Relaxed surfaces of BaRu2O6 (P-31m)

Miller indices refer to the conventional cell with roughly a = 5.3 Å, c = 5.5 Å. A slab's termination, or an adsorbate's site, needn't be the most stable one. Unless it was free, the lattice is the bulk crystal's, which may come from another functional.

A (0001) slab with Cl added as an adsorbate (4 Ba, 1 Cl, 24 O and 8 Ru atoms), relaxed in RPBE with the first 25 atoms held:
37
Lattice="5.3477 0 0 0 9.2625 0 0 0 27.2239" pbc="T T F"
Ba 5.339 0 7.163
O 2.137 0 8.338
O 4.313 1.817 8.412
O 4.313 7.446 8.412
O 1.622 2.808 8.454
O 4.772 4.631 8.504
O 1.622 6.454 8.454
Ru 2.67 1.567 9.51
Ru 0.017 3.109 9.489
Ru 0.017 6.153 9.489
Ru 2.67 7.696 9.51
O 3.32 0 10.513
O 1.028 1.754 10.546
O 1.028 7.509 10.546
O 3.703 2.836 10.563
O 0.617 4.631 10.588
O 3.703 6.427 10.563
Ba 2.711 4.631 12.337
Ba 5.311 0 12.387
O 2.057 0 14.136
O 4.318 1.796 14.161
O 1.646 2.877 14.178
O 4.702 4.631 14.211
O 1.646 6.385 14.178
O 4.318 7.467 14.161
Ru 2.667 1.54 15.242
Ru 0.003 3.083 15.246
Ru 0.003 6.18 15.246
Ru 2.667 7.723 15.242
O 3.224 0 16.211
O 1.057 1.829 16.232
O 1.057 7.434 16.232
O 3.707 2.834 16.279
O 0.622 4.631 16.256
O 3.707 6.428 16.279
Ba 2.738 4.631 18.141
Cl 0.07 4.631 19.634

A (0001) slab (4 Ba, 24 O and 8 Ru atoms), relaxed in RPBE with the first 25 atoms held:
36
Lattice="5.3477 0 0 0 9.2625 0 0 0 27.2239" pbc="T T F"
Ba 5.339 0 7.163
O 2.137 0 8.338
O 4.313 1.817 8.412
O 4.313 7.446 8.412
O 1.622 2.808 8.454
O 4.772 4.631 8.504
O 1.622 6.454 8.454
Ru 2.67 1.567 9.51
Ru 0.017 3.109 9.489
Ru 0.017 6.153 9.489
Ru 2.67 7.696 9.51
O 3.32 0 10.513
O 1.028 1.754 10.546
O 1.028 7.509 10.546
O 3.703 2.836 10.563
O 0.617 4.631 10.588
O 3.703 6.427 10.563
Ba 2.711 4.631 12.337
Ba 5.311 0 12.387
O 2.057 0 14.136
O 4.318 1.796 14.161
O 1.646 2.877 14.178
O 4.702 4.631 14.211
O 1.646 6.385 14.178
O 4.318 7.467 14.161
Ru 2.656 1.522 15.235
Ru 0.004 3.064 15.212
Ru 0.004 6.199 15.212
Ru 2.656 7.741 15.235
O 3.249 0 16.222
O 1.052 1.824 16.271
O 3.71 2.809 16.312
O 3.709 6.453 16.312
O 1.051 7.439 16.271
O 0.524 4.631 16.389
Ba 2.684 4.631 17.549
